Relaxed crystal structures

ScP (P63/mmc), relaxed in r2SCAN:
{"group": "P6_3/mmc", "cell": {"a": 3.747, "c": 12.592}, "sites": [["Sc", "4f", "1/3", "2/3", 0.6215], ["P", "2a", 0, 0, 0], ["P", "2c", "1/3", "2/3", 0.25]]}

ScS (P63/mmc), relaxed in PBEsol:
{"group": "P6_3/mmc", "cell": {"a": 3.591, "c": 12.271}, "sites": [["Sc", "4f", "1/3", "2/3", 0.6163], ["S", "2a", 0, 0, 0], ["S", "2c", "1/3", "2/3", 0.25]]}
